Relaxed structures from a DFT study of CoCl adsorbed on Si-terminated CoSi2(111)

They can include metastable forms and reference structures, such as a clean host or a free molecule. Learned potentials proposed many of the starting structures, and made any amorphous part.

A slab (ClCo37Si72), relaxed in rev-vdW-DF2 with the first 54 atoms held:
110
Lattice="11.3475 0 0 -5.6737 9.8272 0 0 0 27.5" pbc="T T F"
Si 0 2.184 6
Si 3.783 2.184 6
Si 7.565 2.184 6
Si -1.891 5.46 6
Si 1.891 5.46 6
Si 5.674 5.46 6
Si -3.782 8.735 6
Si 0 8.735 6
Si 3.783 8.735 6
Co 1.891 1.092 6.772
Co 5.674 1.092 6.772
Co 9.456 1.092 6.772
Co 0 4.368 6.772
Co 3.783 4.368 6.772
Co 7.565 4.368 6.772
Co -1.891 7.643 6.772
Co 1.891 7.643 6.772
Co 5.674 7.643 6.772
Si 0 0 7.544
Si 3.783 0 7.544
Si 7.565 0 7.544
Si -1.891 3.276 7.544
Si 1.891 3.276 7.544
Si 5.674 3.276 7.544
Si -3.783 6.552 7.544
Si 0 6.552 7.544
Si 3.783 6.552 7.544
Si 1.891 1.092 9.088
Si 5.674 1.092 9.088
Si 9.456 1.092 9.088
Si 0 4.368 9.088
Si 3.783 4.368 9.088
Si 7.565 4.368 9.088
Si -1.891 7.643 9.088
Si 1.891 7.643 9.088
Si 5.674 7.643 9.088
Co 0 0 9.861
Co 3.783 0 9.861
Co 7.565 0 9.861
Co -1.891 3.276 9.861
Co 1.891 3.276 9.861
Co 5.674 3.276 9.861
Co -3.783 6.552 9.861
Co 0 6.552 9.861
Co 3.783 6.552 9.861
Si 0 2.184 10.633
Si 3.783 2.184 10.633
Si 7.565 2.184 10.633
Si -1.891 5.46 10.633
Si 1.891 5.46 10.633
Si 5.674 5.46 10.633
Si -3.782 8.735 10.633
Si 0 8.735 10.633
Si 3.783 8.735 10.633
Si -1.859 3.26 12.193
Si 1.921 3.256 12.178
Si 5.702 3.261 12.195
Si -3.753 6.537 12.196
Si 0.027 6.535 12.18
Si 3.815 6.534 12.182
Si -5.645 9.805 12.198
Si -1.861 9.806 12.197
Si 1.922 9.807 12.195
Co 0.031 2.168 12.941
Co 3.805 2.167 12.94
Co 7.591 2.172 12.931
Co 1.917 5.447 12.919
Co -1.862 5.451 12.944
Co 5.698 5.45 12.941
Co 0.027 8.711 12.949
Co 3.808 8.71 12.947
Co -3.755 8.72 12.952
Si 1.914 1.085 13.727
Si 5.695 1.077 13.705
Si 9.477 1.076 13.703
Si 0.014 4.346 13.711
Si 3.812 4.346 13.71
Si 7.587 4.359 13.71
Si -1.869 7.63 13.731
Si 1.913 7.637 13.735
Si 5.695 7.63 13.728
Si 1.911 5.436 15.135
Si 7.591 2.161 15.25
Si 0.017 2.168 15.263
Si 3.814 2.171 15.263
Si -1.847 5.436 15.264
Si 5.683 5.436 15.261
Si -3.756 8.72 15.268
Si 0.044 8.701 15.269
Si 3.79 8.7 15.27
Co 1.917 1.084 16.041
Co 5.698 1.064 16
Co 9.48 1.062 16
Co 0.048 4.341 16.014
Co 3.783 4.348 16.014
Co 7.591 4.357 16.006
Co -1.858 7.622 16.046
Co 5.692 7.621 16.042
Co 1.917 7.588 16.062
Si -1.87 3.252 16.669
Si 5.693 3.257 16.664
Si -3.761 6.537 16.684
Si -5.653 9.814 16.688
Si -1.871 9.813 16.692
Si 1.912 9.803 16.679
Si -0.026 6.568 16.846
Si 1.91 3.191 16.864
Si 3.853 6.575 16.851
Co 1.916 5.456 17.377
Cl 1.927 3.859 19.038

A slab (ClCo37Si72, net moment 1.6 μB), relaxed in rev-vdW-DF2 with the first 54 atoms held:
110
Lattice="11.3475 0 0 -5.6737 9.8272 0 0 0 27.5" pbc="T T F"
Si 0 2.184 6
Si 3.783 2.184 6
Si 7.565 2.184 6
Si -1.891 5.46 6
Si 1.891 5.46 6
Si 5.674 5.46 6
Si -3.782 8.735 6
Si 0 8.735 6
Si 3.783 8.735 6
Co 1.891 1.092 6.772
Co 5.674 1.092 6.772
Co 9.456 1.092 6.772
Co 0 4.368 6.772
Co 3.783 4.368 6.772
Co 7.565 4.368 6.772
Co -1.891 7.643 6.772
Co 1.891 7.643 6.772
Co 5.674 7.643 6.772
Si 0 0 7.544
Si 3.783 0 7.544
Si 7.565 0 7.544
Si -1.891 3.276 7.544
Si 1.891 3.276 7.544
Si 5.674 3.276 7.544
Si -3.783 6.552 7.544
Si 0 6.552 7.544
Si 3.783 6.552 7.544
Si 1.891 1.092 9.088
Si 5.674 1.092 9.088
Si 9.456 1.092 9.088
Si 0 4.368 9.088
Si 3.783 4.368 9.088
Si 7.565 4.368 9.088
Si -1.891 7.643 9.088
Si 1.891 7.643 9.088
Si 5.674 7.643 9.088
Co 0 0 9.861
Co 3.783 0 9.861
Co 7.565 0 9.861
Co -1.891 3.276 9.861
Co 1.891 3.276 9.861
Co 5.674 3.276 9.861
Co -3.783 6.552 9.861
Co 0 6.552 9.861
Co 3.783 6.552 9.861
Si 0 2.184 10.633
Si 3.783 2.184 10.633
Si 7.565 2.184 10.633
Si -1.891 5.46 10.633
Si 1.891 5.46 10.633
Si 5.674 5.46 10.633
Si -3.782 8.735 10.633
Si 0 8.735 10.633
Si 3.783 8.735 10.633
Si -1.863 3.259 12.194
Si 1.925 3.259 12.194
Si 5.704 3.254 12.183
Si -3.749 6.536 12.182
Si 0.032 6.537 12.197
Si 3.808 6.537 12.181
Si -5.642 9.806 12.194
Si -1.857 9.807 12.197
Si 1.919 9.807 12.197
Co 0.027 2.168 12.931
Co 3.815 2.166 12.943
Co 7.588 2.166 12.94
Co -1.865 5.449 12.94
Co 1.921 5.448 12.943
Co 5.699 5.445 12.916
Co -3.751 8.716 12.943
Co 3.807 8.715 12.943
Co 0.028 8.719 12.956
Si 1.914 1.079 13.708
Si 5.697 1.081 13.733
Si 9.476 1.078 13.708
Si 0.022 4.357 13.708
Si 3.799 4.351 13.714
Si 7.593 4.351 13.71
Si -1.87 7.629 13.733
Si 1.917 7.629 13.735
Si 5.697 7.637 13.714
Si 5.698 5.446 15.152
Si 0.026 2.169 15.25
Si 3.809 2.182 15.261
Si 7.587 2.182 15.259
Si -1.879 5.442 15.259
Si 1.929 5.441 15.261
Si -3.768 8.713 15.261
Si 0.026 8.72 15.271
Si 3.817 8.712 15.261
Co 1.92 1.076 16.006
Co 9.474 1.076 16.004
Co 0.023 4.36 16.004
Co 3.831 4.366 16.02
Co 7.563 4.369 16.016
Co 5.699 7.602 16.02
Co 5.698 1.083 16.052
Co -1.871 7.627 16.052
Co 1.92 7.627 16.055
Si -1.879 3.268 16.673
Si 1.914 3.268 16.675
Si 0.019 6.535 16.698
Si -5.656 9.812 16.675
Si -1.876 9.818 16.695
Si 1.915 9.819 16.698
Si 5.692 3.22 16.8
Si -3.725 6.563 16.8
Si 3.766 6.561 16.802
Co 5.693 5.449 17.521
Cl 5.72 5.432 19.637
